Relaxed surfaces of PbCdCl6 (P312)

Miller indices refer to the conventional cell with roughly a = 6.5 Å, c = 6.0 Å. A slab's termination, or an adsorbate's site, needn't be the most stable one. Unless it was free, the lattice is the bulk crystal's, which may come from another functional.

A (0001) slab (3 Cd, 18 Cl and 3 Pb atoms), relaxed in r2SCAN+rVV10:
24
Lattice="6.5126 0 0 -3.2563 5.64 0 0 0 29.3398" pbc="T T F"
Cl -0.985 1.827 7.185
Cl 2.167 3.873 7.185
Cl -1.182 5.58 7.185
Pb 0 0 8.662
Cd 0 3.76 8.663
Cl 1.013 1.827 10.126
Cl -2.18 3.85 10.126
Cl 1.168 5.603 10.126
Cl -1.011 1.827 13.205
Cl 2.179 3.851 13.205
Cl -1.169 5.602 13.205
Pb 0 0 14.67
Cd 0 3.76 14.67
Cl 1.011 1.827 16.135
Cl -2.179 3.851 16.135
Cl 1.169 5.602 16.135
Cl -1.013 1.827 19.214
Cl 2.18 3.85 19.214
Cl -1.168 5.603 19.214
Pb 0 0 20.678
Cd 0 3.76 20.677
Cl 0.985 1.827 22.155
Cl -2.167 3.873 22.155
Cl 1.182 5.58 22.155

A (2-1-12) slab (5 Cd, 30 Cl and 5 Pb atoms), relaxed in r2SCAN+rVV10:
40
Lattice="8.8519 0 0 0 11.2801 0 0 0 24.1277" pbc="T T F"
Cl 6.641 2.899 5.958
Cl 8.461 0.669 6.378
Cl 0.729 10.311 6.786
Cl 4.359 5.318 7.733
Pb 7.006 5.287 7.786
Cl 3.634 1.202 7.997
Cd 6.154 1.646 8
Cl 3.592 8.879 8.065
Cl 6.434 10.781 9.301
Cl 6.799 3.402 9.653
Cl 6.707 7.171 9.693
Cd 4.177 6.897 9.777
Pb 3.887 10.683 9.826
Cl 1.517 6.844 10.18
Cl 1.377 10.826 10.23
Cl 1.437 3.297 10.295
Cl 4.255 1.232 11.565
Cl 4.221 8.924 11.583
Cl 4.177 5.126 11.702
Cd 1.665 1.398 12.064
Pb 1.665 5.14 12.064
Cl 8.005 5.126 12.426
Cl 7.961 8.924 12.545
Cl 7.926 1.232 12.563
Cl 1.892 3.297 13.832
Cl 1.812 6.844 13.947
Cl 1.953 10.826 13.897
Pb 8.294 10.683 14.301
Cd 8.004 6.897 14.35
Cl 5.474 7.171 14.434
Cl 5.382 3.402 14.475
Cl 5.747 10.781 14.827
Cl 8.548 1.202 16.131
Cd 6.027 1.646 16.128
Cl 8.589 8.879 16.063
Pb 5.175 5.287 16.342
Cl 7.822 5.318 16.395
Cl 2.6 10.311 17.342
Cl 3.72 0.669 17.75
Cl 5.54 2.899 18.17

A (0001) slab (4 Cd, 24 Cl and 4 Pb atoms), relaxed in r2SCAN+rVV10 with the first 10 atoms held:
32
Lattice="6.5126 0 0 -3.2563 5.64 0 0 0 35.3349" pbc="T T F"
Pb 0 0 14.67
Cd 0 3.76 14.67
Cl 1.011 1.827 16.135
Cl -2.179 3.851 16.135
Cl 1.168 5.602 16.135
Cl -1.011 1.827 19.2
Cl 2.179 3.851 19.2
Cl -1.168 5.602 19.2
Pb 0 0 20.665
Cd 0 3.76 20.665
Cl -0.985 1.827 7.185
Cl 2.167 3.873 7.185
Cl -1.182 5.58 7.185
Pb 0 0 8.662
Cd 0 3.76 8.663
Cl 1.013 1.827 10.126
Cl -2.18 3.85 10.126
Cl 1.168 5.603 10.126
Cl -1.011 1.827 13.205
Cl 2.179 3.851 13.205
Cl -1.169 5.602 13.205
Cl 1.011 1.827 22.13
Cl -2.179 3.851 22.13
Cl 1.169 5.602 22.13
Cl -1.013 1.827 25.209
Cl 2.18 3.85 25.209
Cl -1.168 5.603 25.209
Pb 0 0 26.673
Cd 0 3.76 26.672
Cl 0.985 1.827 28.15
Cl -2.167 3.873 28.15
Cl 1.182 5.58 28.15
